Relaxed crystal structures

Ni3In2Se2 (R-3m), relaxed in r2SCAN+rVV10:
{"group": "R-3m", "cell": {"a": 5.386, "c": 14.075}, "sites": [["Ni", "9d", 0.5, 0, 0.5], ["In", "3a", 0, 0, 0], ["In", "3b", 0, 0, 0.5], ["Se", "6c", 0, 0, 0.2836]]}

BiInSe (R-3m), relaxed in r2SCAN+rVV10:
{"group": "R-3m", "cell": {"a": 4.163, "c": 39.196}, "sites": [["In", "6c", 0, 0, 0.0356], ["Bi", "6c", 0, 0, 0.1442], ["Se", "6c", 0, 0, 0.3993]]}

In3SbSe2 (P3m1), relaxed in r2SCAN+rVV10:
{"group": "P3m1", "cell": {"a": 4.271, "c": 11.836}, "sites": [["Se", "1b", "1/3", "2/3", 0.1], ["In", "1a", 0, 0, 0.1966], ["In", "1a", 0, 0, 0.4317], ["Sb", "1b", "1/3", "2/3", 0.533], ["In", "1b", "1/3", "2/3", 0.7669], ["Se", "1c", "2/3", "1/3", 0.8571]]}

BiInSe2 (P4/mmm), relaxed in r2SCAN+rVV10:
{"group": "P4/mmm", "cell": {"a": 4.245, "c": 5.964}, "sites": [["In", "1a", 0, 0, 0], ["Bi", "1d", 0.5, 0.5, 0.5], ["Se", "1c", 0.5, 0.5, 0], ["Se", "1b", 0, 0, 0.5]]}

In2TeSe2 (R3m), relaxed in r2SCAN+rVV10:
{"group": "R3m", "cell": {"a": 4.121, "c": 29.733}, "sites": [["Se", "3a", 0, 0, 0], ["In", "3a", 0, 0, 0.7058], ["Te", "3a", 0, 0, 0.7977], ["In", "3a", 0, 0, 0.5259], ["Se", "3a", 0, 0, 0.2367]]}

In2PoSe2 (R3m), relaxed in r2SCAN+rVV10:
{"group": "R3m", "cell": {"a": 4.158, "c": 30.061}, "sites": [["Se", "3a", 0, 0, 0], ["In", "3a", 0, 0, 0.7048], ["Po", "3a", 0, 0, 0.7989], ["In", "3a", 0, 0, 0.5291], ["Se", "3a", 0, 0, 0.2388]]}

Bi2In2Se3 (R-3m), relaxed in r2SCAN+rVV10:
{"group": "R-3m", "cell": {"a": 4.026, "c": 41.995}, "sites": [["Se", "3a", 0, 0, 0], ["In", "6c", 0, 0, 0.2906], ["Se", "6c", 0, 0, 0.4085], ["Bi", "6c", 0, 0, 0.1437]]}

BiInSe (R-3m), relaxed in r2SCAN:
{"group": "R-3m", "cell": {"a": 4.175, "c": 40.872}, "sites": [["In", "6c", 0, 0, 0.0343], ["Bi", "6c", 0, 0, 0.145], ["Se", "6c", 0, 0, 0.3967]]}
